Relaxed structures from a DFT study of these cases:
- N on O's site with added H near the interface of amorphous Al2O3 on amorphous InGaZnO4
- N on O's site near the interface of amorphous Al2O3 on amorphous InGaZnO4

They can include metastable forms and reference structures, such as a clean host or a free molecule. Learned potentials proposed many of the starting structures, and made any amorphous part.

A periodic cell (Al52Ga20HIn20NO157Zn20, charge +4, net moment 2 μB), relaxed in HSE06:
271
Lattice="11 0 0 0 11 0 0 0 25.6374" pbc="T T T"
O 7.475 9.325 0.159
O 0.442 10.088 0.247
In 2.54 3.886 0.393
In 9.415 9.593 0.639
Zn 3.423 0.623 0.663
O 5.795 7.099 0.737
Zn 6.261 10.593 0.798
Ga 5.622 5.183 1.049
In 3.664 7.48 1.028
O 5.729 3.113 1.128
O 1.501 7.834 1.127
O 9.126 4.31 1.224
O 3.786 5.356 1.206
In 0.212 6.222 1.202
Zn 10.716 3.122 1.501
O 3.517 9.864 1.538
O 10.874 1.204 1.607
O 2.892 2.224 1.644
Zn 1.624 9.693 1.839
O 0.82 4.527 2.254
O 8.602 7.546 2.331
O 5.952 0.164 2.595
Ga 6.025 2.046 2.559
O 8.961 10.323 2.597
N 9.704 7.205 2.713
O 6.397 5.278 2.847
Zn 8.159 4.211 2.935
O 4.36 7.668 3.033
O 7.714 2.268 3.15
Ga 10.408 0.331 3.151
Ga 2.907 2.041 3.453
O 0.58 9.79 3.49
In 4.347 9.811 3.51
O 1.314 6.799 3.633
O 4.737 2.522 3.845
Ga 1.451 4.901 3.948
O 2.962 0.314 4.004
In 6.187 7.131 3.955
Ga 0.084 8.056 4.024
Zn 5.057 4.541 4.156
In 7.527 10.573 4.152
O 1.716 3.015 4.409
H 8.777 6.787 4.507
Zn 3.106 7.087 4.462
O 6.096 9.145 4.531
O 9.263 4.15 4.553
O 3.283 5.142 4.594
O 10.214 1.249 4.702
Zn 8.391 2.291 4.972
O 7.994 6.839 5.065
Zn 1.843 10.201 5.097
O 3.228 8.844 5.218
Zn 10.929 3.086 5.54
O 6.329 3.89 5.517
O 6.793 0.994 5.645
Ga 5.465 2.25 5.632
O 10.622 8.054 5.723
O 0.807 4.963 5.76
O 8.702 10.1 5.831
O 5.334 6.634 5.899
In 8.246 4.92 6.151
In 2.647 4.03 6.381
O 3.888 2.228 6.537
In 4.833 8.48 6.657
In 9.966 0.473 6.814
O 9.284 2.537 6.803
Zn 0.261 6.479 6.801
O 0.981 10.678 6.762
In 8.816 8.262 6.86
O 4.633 10.499 7.136
Zn 2.368 1.088 7.246
O 1.172 2.677 7.202
O 9.383 6.255 7.421
Zn 5.594 5.456 7.518
O 1.667 7.509 7.608
In 6.655 10.883 7.629
O 6.947 8.719 7.711
O 3.979 4.433 7.901
O 7.341 4.505 7.945
Ga 0.952 9.16 7.92
O 8.543 0.394 8.392
O 6.07 1.882 8.474
Ga 4.395 2.71 8.544
O 10.199 8.926 8.506
In 8.055 2.603 8.576
O 4.311 8.318 8.733
Ga 4.009 10.214 8.922
O 3.327 1.158 8.988
In 0.323 3.088 9.065
Zn 8.522 5.566 9.128
O 2.143 9.762 9.226
O 0.054 1.029 9.322
Zn 2.51 7.402 9.33
O 5.895 6.156 9.368
O 9.475 3.828 9.621
In 6.287 8.2 9.716
O 5.726 10.39 9.76
Zn 1.75 0.413 10.117
O 1.796 3.985 10.075
Ga 10.052 7.936 10.134
O 8.328 7.157 10.233
In 9.473 0.229 10.417
O 4.564 3.422 10.355
O 0.507 6.904 10.39
Zn 6.079 1.226 10.519
Ga 4.776 5.284 10.515
O 7.968 1.725 10.604
O 3.291 6.456 10.764
Ga 2.933 3.043 11.253
O 9.798 9.389 11.286
O 2.156 1.441 11.643
In 1.231 5.404 11.667
In 9.123 3.006 11.786
O 3.358 9.369 11.883
Zn 7.543 6.401 12.029
Ga 4.205 7.554 12.033
O 5.876 8.512 11.97
O 5.454 5.964 12.137
O 5.223 1.245 12.226
O 10.129 1.05 12.333
O 10.947 3.727 12.267
Zn 4.922 10.369 12.438
O 8.099 4.649 12.457
O 2.878 4.282 12.561
Ga 0.881 1.255 12.951
Ga 9.788 8.98 13.095
O 8.274 7.849 13.246
Ga 2.234 9.108 13.329
O 0.499 8.279 13.441
Zn 4.37 4.915 13.523
O 3.213 7.352 13.536
Ga 5.968 2.024 13.678
O 7.848 2.193 13.722
O 0.602 5.614 13.686
Ga 6.652 8.494 13.804
O 1.447 10.758 13.859
O 5.894 3.815 14.035
Al 0.018 4.013 14.082
Al 7.719 4.123 14.099
O 6.197 10.237 14.091
O 0.748 2.4 14.343
O 9.49 10.057 14.556
Al 0.609 6.998 14.679
In 9.261 1.143 14.891
O 9.388 3.836 14.872
O 7.428 5.625 15.085
O 3.035 9.257 15.109
Al 3.591 7.537 15.345
O 5.71 7.653 15.254
O 5.314 1.494 15.366
O 4.102 5.724 15.379
O 10.151 7.282 15.604
Al 1.853 10.461 15.608
Al 6.136 10.967 15.697
O 3.019 3.407 15.781
O 1.934 6.795 15.778
Al 5.795 5.755 15.88
O 0.628 4.257 16.042
Al 9.783 9.028 16.006
Al 1.353 2.52 16.07
Al 2.409 5.06 16.068
Al 8.6 6.543 16.093
O 7.779 0.348 16.256
O 2.179 0.998 16.294
Al 4.564 2.802 16.387
O 8.154 8.317 16.361
O 0.4 9.699 16.387
O 10.472 1.901 16.538
Al 9.796 3.625 16.695
O 5.71 4.147 16.804
O 5.496 9.797 16.833
Al 6.484 8.273 16.951
O 8.926 5.19 17.226
O 8.051 2.844 17.253
O 3.929 7.697 17.285
O 6.66 6.436 17.394
Al 7.267 4.36 17.623
O 2.671 10.183 17.731
Al 7.859 1.194 17.805
O 2.46 5.227 17.834
Al 4.136 9.341 17.846
O 4.239 1.94 17.884
O 1.498 2.588 18.05
Al 2.582 1.054 18.122
Al 0.933 9.596 18.097
Al 2.699 6.891 18.304
O 10.303 3.56 18.536
Al 10.846 1.812 18.632
O 1.341 7.955 18.588
O 10.172 9.11 18.626
O 6.451 0.573 18.696
Al 1.161 4.305 18.673
O 6.723 8.528 18.739
O 9.272 0.853 18.797
O 0.812 0.225 18.858
O 0.147 5.737 19.118
Al 7.208 6.826 19.155
O 7.447 4.734 19.349
Al 9.448 5.068 19.279
Al 10.682 7.469 19.336
Al 5.031 1.514 19.419
O 8.938 6.84 19.356
O 4.535 9.373 19.637
Al 9.45 10.331 19.667
Al 6.359 9.995 19.797
O 3.331 0.877 19.869
O 3.515 6.736 19.88
O 2.024 4.194 20.286
O 5.867 2.831 20.414
O 5.972 6.418 20.374
O 0.424 1.955 20.468
O 7.966 10.168 20.532
Al 0.906 0.236 20.736
Al 6.104 4.65 20.722
Al 4.841 7.79 20.686
O 5.54 0.345 20.929
O 2.009 9.798 20.892
Al 3.704 10.459 20.944
Al 2.992 5.489 21.002
O 9.677 4.766 21.066
O 0.043 7.546 21.072
O 10.382 10.413 21.12
Al 1.365 3.025 21.428
O 6.177 8.779 21.5
Al 6.487 1.686 21.675
O 4.408 4.638 21.72
Al 0.116 5.809 21.797
Al 1.643 8.184 21.759
O 1.884 6.347 22.038
O 3.621 8.272 21.964
Al 7.62 9.524 22.124
O 8.177 2.147 22.165
Al 8.712 3.887 22.213
O 7.119 4.721 22.247
O 2.732 2.396 22.404
O 0.918 0.482 22.594
O 0.623 4.083 22.561
O 3.807 10.89 22.791
Al 4.146 3.309 22.862
Al 10.612 10.199 22.865
O 9.082 9.03 23.027
O 7.084 0.012 23.113
O 5.549 2.204 23.113
Al 2.426 0.874 23.277
O 0.77 8.863 23.32
O 10.341 6.076 23.381
Al 6.641 5.723 23.612
Al 4.17 8.058 23.588
Al 8.346 1.209 23.716
Al 5.339 10.883 23.684
O 5.277 6.737 23.767
Al 9.458 7.467 23.84
O 9.253 3.837 23.913
Al 0.003 4.331 24.158
O 7.769 7 24.173
O 9.844 0.379 24.261
O 5.378 9.206 24.292
O 4.055 3.421 24.624
O 2.886 8.102 24.758
O 2.08 0.84 24.96
Al 5.657 2.556 25.024
O 6.599 4.608 25.031
Al 6.505 7.978 25.026
Al 1.13 8.495 25.034
O 7.516 2.034 25.051
O 0.309 2.795 25.229
O 5.175 0.753 25.272
O 1.091 5.227 25.26
Al 0.345 0.977 25.427
Ga 8.215 3.721 25.416
O 10.279 7.809 25.419

A periodic cell (Al52Ga20HIn20NO157Zn20, charge +3, net moment 1 μB), relaxed in HSE06:
271
Lattice="11 0 0 0 11 0 0 0 25.6374" pbc="T T T"
O 7.476 9.396 0.142
O 0.361 10.069 0.266
In 2.502 3.909 0.433
Zn 3.403 0.612 0.676
In 9.394 9.37 0.812
Zn 6.396 10.774 0.784
O 5.939 7.164 0.875
In 3.601 7.503 1.014
O 5.733 3.123 1.104
Ga 5.619 5.11 1.058
O 3.815 5.407 1.096
O 1.469 7.821 1.113
O 9.144 4.246 1.248
In 0.15 6.202 1.267
Zn 10.762 3.113 1.526
O 3.455 9.86 1.539
O 10.921 1.207 1.63
O 2.92 2.227 1.645
Zn 1.567 9.665 1.851
O 0.95 4.484 2.231
O 8.588 7.557 2.158
O 5.902 0.265 2.545
Ga 5.977 2.139 2.606
N 9.773 7.217 2.607
O 8.945 10.38 2.604
O 6.432 5.284 2.818
Zn 8.18 4.21 2.96
In 6.533 7.399 3.024
O 4.357 7.657 2.961
Ga 10.43 0.33 3.159
O 7.69 2.265 3.188
Ga 2.924 2.051 3.464
O 0.532 9.755 3.501
In 4.35 9.822 3.476
O 1.249 6.793 3.668
O 4.704 2.586 3.862
O 2.957 0.312 4.022
Ga 1.473 4.907 3.963
Ga 10.886 7.988 4.002
In 7.51 10.683 4.115
O 6.212 9.104 4.181
O 1.736 3.022 4.438
Zn 3.077 7.124 4.353
Zn 5.218 5.026 4.495
O 9.302 4.141 4.559
O 3.293 5.194 4.635
O 10.203 1.238 4.712
Zn 8.373 2.34 5.02
O 7.694 6.903 5.147
Zn 1.81 10.134 5.052
O 3.275 8.838 5.188
Zn 10.945 3.07 5.542
O 6.425 3.884 5.497
H 6.764 6.91 5.549
O 6.74 1.015 5.641
Ga 5.446 2.314 5.571
O 0.812 4.955 5.781
O 10.649 8.143 5.758
O 8.594 10.138 5.862
In 8.271 5.037 6.083
O 5.356 6.535 6.052
In 2.663 4.042 6.389
O 3.914 2.232 6.556
In 4.736 8.372 6.701
O 0.992 10.675 6.743
In 9.958 0.438 6.807
O 9.32 2.498 6.825
Zn 0.292 6.515 6.758
In 8.768 8.239 6.758
O 4.642 10.418 7.139
Zn 2.392 1.067 7.199
O 1.203 2.663 7.204
O 9.42 6.28 7.4
O 1.707 7.515 7.599
In 6.67 10.85 7.567
Zn 5.626 5.42 7.659
O 6.928 8.684 7.709
O 3.984 4.409 7.939
O 7.399 4.519 7.914
Ga 0.943 9.151 7.884
O 8.529 0.382 8.402
O 6.077 1.857 8.493
Ga 4.397 2.674 8.536
O 10.198 8.937 8.49
In 8.057 2.604 8.552
O 4.303 8.276 8.789
Ga 4.016 10.186 8.931
O 3.329 1.121 8.972
In 0.321 3.075 9.033
Zn 8.572 5.569 9.1
O 2.138 9.734 9.218
O 0.047 1.026 9.348
Zn 2.46 7.426 9.378
O 5.928 6.118 9.478
O 9.487 3.825 9.62
In 6.299 8.188 9.712
O 5.712 10.362 9.799
Zn 1.747 0.394 10.092
O 1.78 3.967 10.08
Ga 10.058 7.954 10.101
O 8.349 7.149 10.226
In 9.457 0.227 10.414
O 4.556 3.389 10.369
O 0.52 6.925 10.39
Zn 6.085 1.221 10.496
O 7.973 1.733 10.605
Ga 4.752 5.249 10.568
O 3.269 6.431 10.787
Ga 2.918 3.018 11.245
O 9.795 9.39 11.284
O 2.146 1.415 11.633
In 1.241 5.4 11.655
In 9.123 3.021 11.765
O 3.367 9.348 11.88
Zn 7.532 6.392 12.001
Ga 4.202 7.53 12.046
O 5.882 8.479 11.982
O 5.24 1.225 12.217
O 5.426 5.944 12.187
O 10.935 3.744 12.265
O 10.11 1.051 12.376
Zn 4.956 10.344 12.381
O 8.075 4.642 12.453
O 2.874 4.253 12.559
Ga 0.879 1.249 12.948
Ga 9.787 8.96 13.086
O 8.279 7.825 13.245
Ga 2.243 9.11 13.327
O 0.505 8.278 13.438
Zn 4.349 4.881 13.547
O 3.199 7.351 13.548
Ga 5.967 2.007 13.672
O 7.842 2.196 13.731
O 0.633 5.613 13.685
Ga 6.657 8.476 13.803
O 1.45 10.755 13.86
O 5.883 3.795 14.052
Al 0.022 4.019 14.075
Al 7.71 4.114 14.097
O 6.214 10.223 14.084
O 0.77 2.414 14.327
O 9.488 10.034 14.549
Al 0.624 6.998 14.673
In 9.271 1.123 14.848
O 9.391 3.858 14.862
O 7.419 5.616 15.087
O 3.042 9.258 15.112
Al 3.59 7.537 15.349
O 5.71 7.645 15.257
O 5.312 1.478 15.363
O 4.095 5.723 15.386
O 10.158 7.273 15.594
Al 1.858 10.459 15.607
Al 6.146 10.956 15.685
O 3.022 3.407 15.775
O 1.933 6.798 15.793
Al 5.79 5.753 15.883
O 0.63 4.259 16.039
Al 9.786 9.017 16.003
Al 1.35 2.522 16.059
Al 2.406 5.057 16.071
Al 8.608 6.53 16.074
O 7.788 0.344 16.241
O 2.177 1 16.287
Al 4.568 2.797 16.374
O 8.157 8.3 16.357
O 0.403 9.695 16.378
O 10.468 1.901 16.508
Al 9.789 3.621 16.683
O 5.705 4.144 16.805
O 5.502 9.792 16.827
Al 6.487 8.264 16.948
O 8.047 2.849 17.246
O 8.921 5.191 17.224
O 3.93 7.698 17.286
O 6.645 6.431 17.401
Al 7.26 4.364 17.624
O 2.675 10.184 17.719
Al 7.864 1.195 17.787
O 2.463 5.222 17.837
Al 4.139 9.343 17.839
O 4.237 1.941 17.874
O 1.496 2.591 18.039
Al 2.58 1.058 18.112
Al 0.934 9.596 18.087
Al 2.694 6.89 18.297
O 10.299 3.556 18.523
Al 10.848 1.815 18.632
O 1.336 7.955 18.574
O 10.169 9.111 18.611
O 6.451 0.584 18.678
Al 1.156 4.304 18.671
O 6.725 8.531 18.734
O 0.819 0.227 18.841
O 9.277 0.854 18.779
O 0.138 5.738 19.09
Al 7.205 6.827 19.154
Al 9.444 5.067 19.268
Al 10.679 7.468 19.326
Al 5.032 1.528 19.411
O 7.44 4.743 19.35
O 8.935 6.842 19.353
O 4.535 9.383 19.63
Al 9.455 10.336 19.658
Al 6.36 10.006 19.784
O 3.321 0.891 19.859
O 3.503 6.744 19.876
O 2.007 4.202 20.294
O 0.431 1.958 20.449
O 5.852 2.851 20.41
O 5.964 6.431 20.375
O 7.965 10.185 20.517
Al 0.929 0.234 20.717
Al 6.099 4.666 20.735
Al 4.833 7.801 20.682
O 5.535 0.366 20.907
O 2.031 9.783 20.872
Al 3.71 10.483 20.933
O 9.677 4.752 21.048
Al 2.978 5.501 21.005
O 0.048 7.54 21.057
O 10.4 10.418 21.096
Al 1.354 3.021 21.438
O 6.173 8.797 21.489
Al 6.469 1.706 21.682
O 4.399 4.67 21.732
Al 0.104 5.803 21.797
Al 1.637 8.188 21.765
O 1.868 6.345 22.05
O 3.631 8.234 21.981
Al 7.615 9.546 22.112
O 8.158 2.177 22.151
Al 8.708 3.913 22.225
O 7.117 4.764 22.261
O 2.732 2.411 22.412
O 0.956 0.487 22.546
O 0.606 4.079 22.571
O 3.817 10.901 22.775
Al 4.128 3.344 22.881
Al 10.615 10.235 22.853
O 9.081 9.056 22.983
O 7.065 0.038 23.09
O 5.546 2.263 23.106
Al 2.433 0.88 23.285
O 10.275 6.065 23.338
O 0.768 8.883 23.303
Al 6.65 5.751 23.648
Al 4.162 8.04 23.611
Al 8.356 1.228 23.696
Al 5.333 10.86 23.691
Al 9.449 7.494 23.795
O 9.244 3.808 23.927
O 5.263 6.728 23.917
O 9.879 0.443 24.168
Al 10.99 4.31 24.178
O 7.753 7.062 24.154
O 5.371 9.196 24.287
O 4.033 3.43 24.64
O 2.86 8.117 24.749
O 2.055 0.783 24.957
Al 5.628 2.546 25.01
Al 1.08 8.489 25.034
O 7.5 2.011 25.051
O 6.638 4.638 25.056
Al 6.518 8.023 25.059
O 5.152 0.761 25.246
O 0.329 2.781 25.236
O 1.03 5.245 25.28
O 10.283 7.803 25.344
Al 0.317 0.946 25.437
Ga 8.217 3.688 25.444

A periodic cell (Al52Ga20HIn20NO157Zn20, charge +2), relaxed in HSE06:
271
Lattice="11 0 0 0 11 0 0 0 25.6374" pbc="T T T"
O 7.517 9.524 0.137
O 0.319 10.037 0.283
In 2.483 3.948 0.466
Zn 3.399 0.602 0.689
Zn 6.616 0.051 0.757
O 5.902 7.199 0.809
In 9.392 9.26 0.948
Ga 5.629 5.141 1.037
In 3.586 7.517 1.022
O 5.717 3.145 1.075
O 3.824 5.423 1.105
O 1.447 7.784 1.106
O 9.182 4.237 1.208
In 0.035 6.197 1.288
Zn 10.787 3.103 1.53
O 10.976 1.205 1.65
O 2.93 2.233 1.642
O 3.423 9.857 1.561
Zn 1.537 9.622 1.853
O 8.551 7.701 2.147
O 0.971 4.485 2.229
O 5.958 0.349 2.528
Ga 6.016 2.229 2.613
O 8.919 10.507 2.601
N 9.675 6.988 2.725
O 6.459 5.334 2.79
Zn 8.307 4.407 2.962
In 6.6 7.455 2.973
O 4.398 7.673 2.957
Ga 10.46 0.337 3.169
O 7.72 2.445 3.156
Ga 2.938 2.056 3.459
O 0.497 9.736 3.492
In 4.364 9.845 3.462
O 1.292 6.797 3.713
O 4.712 2.629 3.853
Ga 10.81 7.889 3.937
O 2.968 0.324 4.048
Ga 1.503 4.924 3.956
In 7.507 10.708 4.101
O 6.212 9.141 4.185
O 1.761 3.035 4.443
Zn 3.11 7.144 4.351
Zn 5.248 5.093 4.456
O 9.35 4.155 4.607
O 3.327 5.205 4.63
O 10.219 1.239 4.729
Zn 8.433 2.364 4.964
Zn 1.778 10.094 5.01
O 7.689 6.93 5.205
O 3.292 8.862 5.194
Ga 5.468 2.38 5.55
O 6.405 3.966 5.527
O 6.773 1.09 5.59
Zn 10.973 3.099 5.555
H 6.752 6.937 5.583
O 10.637 8.162 5.716
O 0.854 4.968 5.795
O 8.525 10.18 5.93
In 8.283 5.057 6.096
O 5.343 6.566 6.075
In 2.697 4.057 6.378
O 3.946 2.236 6.547
Zn 0.315 6.549 6.716
In 4.721 8.391 6.715
O 1.007 10.677 6.73
In 9.985 0.455 6.819
O 9.344 2.501 6.839
In 8.786 8.237 6.758
Zn 2.416 1.068 7.158
O 1.232 2.664 7.197
O 4.725 10.431 7.179
O 9.454 6.286 7.413
In 6.767 10.851 7.446
Zn 5.644 5.421 7.648
O 1.727 7.532 7.595
O 6.969 8.705 7.768
O 4.005 4.404 7.946
O 7.419 4.524 7.932
Ga 0.961 9.164 7.881
O 8.548 0.392 8.42
O 6.098 1.831 8.488
Ga 4.418 2.66 8.513
O 10.22 8.946 8.493
In 8.072 2.607 8.553
O 4.313 8.293 8.799
O 3.333 1.125 8.95
In 0.335 3.08 9.012
Ga 4.047 10.209 8.956
Zn 8.605 5.572 9.104
O 2.156 9.743 9.214
O 0.051 1.031 9.339
Zn 2.467 7.448 9.388
O 5.93 6.121 9.478
O 9.508 3.825 9.625
In 6.301 8.188 9.725
O 5.621 10.355 9.998
Zn 1.75 0.404 10.072
O 1.789 3.954 10.082
Ga 10.071 7.956 10.099
O 8.368 7.142 10.239
In 9.467 0.232 10.421
O 4.572 3.369 10.357
O 0.536 6.933 10.399
Zn 6.086 1.272 10.492
O 7.983 1.741 10.613
Ga 4.755 5.234 10.553
O 3.269 6.414 10.781
Ga 2.934 3.001 11.238
O 9.801 9.39 11.288
O 2.151 1.402 11.627
In 1.26 5.394 11.653
In 9.136 3.03 11.762
O 3.369 9.304 11.871
Zn 7.526 6.388 12.004
O 5.897 8.422 11.993
Ga 4.201 7.498 12.057
O 5.233 1.235 12.217
O 5.417 5.908 12.185
Zn 5.005 10.324 12.192
O 10.938 3.759 12.268
O 10.123 1.055 12.381
O 8.067 4.634 12.453
O 2.883 4.231 12.554
Ga 0.894 1.242 12.953
Ga 9.793 8.943 13.087
O 8.285 7.815 13.254
Ga 2.262 9.106 13.329
O 0.515 8.274 13.444
Zn 4.353 4.854 13.552
O 3.197 7.332 13.559
Ga 5.965 1.982 13.679
O 7.843 2.186 13.741
O 0.663 5.606 13.694
Ga 6.659 8.479 13.806
O 1.462 10.749 13.866
O 5.884 3.773 14.064
Al 0.03 4.019 14.076
Al 7.707 4.1 14.097
O 6.242 10.227 14.066
O 0.793 2.422 14.32
O 9.494 10.02 14.549
Al 0.637 6.994 14.678
In 9.264 1.102 14.847
O 9.396 3.865 14.857
O 7.413 5.606 15.081
O 3.042 9.244 15.118
O 5.707 7.637 15.255
O 5.313 1.462 15.375
O 4.096 5.71 15.39
Al 3.595 7.525 15.354
O 10.162 7.26 15.591
Al 1.863 10.448 15.616
Al 6.149 10.937 15.673
O 3.023 3.397 15.782
O 1.937 6.79 15.81
Al 5.789 5.742 15.885
Al 9.786 9.004 16.003
Al 1.347 2.514 16.059
O 0.631 4.252 16.051
Al 2.411 5.048 16.08
Al 8.609 6.516 16.064
O 7.788 0.322 16.244
O 2.172 0.994 16.291
Al 4.568 2.782 16.382
O 8.158 8.284 16.352
O 0.401 9.686 16.38
O 10.463 1.893 16.487
Al 9.781 3.608 16.679
O 5.7 4.132 16.81
O 5.497 9.778 16.817
Al 6.486 8.254 16.946
O 8.038 2.831 17.239
O 8.905 5.176 17.217
O 3.93 7.687 17.291
O 6.635 6.424 17.399
Al 7.254 4.346 17.628
O 2.671 10.174 17.712
Al 7.855 1.179 17.787
O 2.471 5.209 17.846
Al 4.137 9.335 17.838
O 4.228 1.933 17.884
O 1.486 2.584 18.043
Al 2.573 1.05 18.119
Al 0.929 9.59 18.091
Al 2.684 6.884 18.296
O 10.281 3.537 18.517
Al 10.842 1.808 18.645
O 1.329 7.95 18.567
O 10.161 9.103 18.61
O 6.441 0.568 18.674
Al 1.133 4.304 18.654
O 6.727 8.527 18.727
O 0.816 0.223 18.839
O 9.274 0.841 18.773
O 0.103 5.74 19.002
Al 7.191 6.819 19.154
O 7.433 4.734 19.349
Al 9.431 5.059 19.263
Al 10.669 7.454 19.314
Al 5.027 1.512 19.42
O 8.919 6.835 19.366
O 4.527 9.372 19.624
Al 9.447 10.326 19.66
Al 6.35 9.993 19.788
O 3.31 0.874 19.865
O 3.468 6.75 19.889
O 1.93 4.227 20.305
O 5.857 2.836 20.405
O 5.939 6.42 20.356
O 0.417 1.948 20.455
O 7.957 10.19 20.518
Al 0.927 0.226 20.72
Al 6.08 4.655 20.738
Al 4.816 7.791 20.688
O 5.524 0.359 20.907
O 2.015 9.771 20.859
Al 3.699 10.459 20.945
O 9.691 4.721 21.033
Al 2.946 5.499 21.008
O 0.061 7.502 21.04
O 10.398 10.408 21.093
Al 1.321 3.022 21.452
O 6.168 8.791 21.463
Al 6.443 1.704 21.702
O 4.365 4.629 21.668
Al 0.088 5.791 21.835
Al 1.63 8.183 21.77
O 3.616 8.269 21.975
O 1.864 6.34 22.093
Al 7.597 9.547 22.109
O 8.135 2.172 22.159
Al 8.699 3.918 22.23
O 7.119 4.781 22.255
O 2.711 2.414 22.414
O 0.961 0.475 22.54
O 0.584 4.073 22.604
O 3.818 10.907 22.78
Al 4.098 3.368 22.883
Al 10.605 10.232 22.857
O 9.064 9.057 22.966
O 7.031 0.034 23.096
O 5.543 2.33 23.112
Al 2.428 0.879 23.295
O 10.161 6.046 23.312
O 0.75 8.871 23.299
Al 6.607 5.771 23.64
Al 4.135 7.941 23.601
Al 8.353 1.224 23.698
O 5.095 6.53 23.737
Al 5.311 10.785 23.719
Al 9.395 7.499 23.794
O 9.225 3.734 23.936
O 9.879 0.446 24.144
O 7.668 7.127 24.145
Al 10.965 4.236 24.218
O 5.369 9.105 24.252
O 3.981 3.427 24.644
O 2.843 8.109 24.746
O 2.046 0.732 24.963
Al 5.564 2.539 24.998
Al 1.051 8.458 25.036
O 7.481 1.95 25.099
O 6.663 4.666 25.057
Al 6.589 8.153 25.138
O 5.135 0.746 25.231
O 0.33 2.734 25.239
O 0.957 5.231 25.301
O 10.256 7.781 25.324
Al 0.311 0.902 25.454
Ga 8.19 3.66 25.46
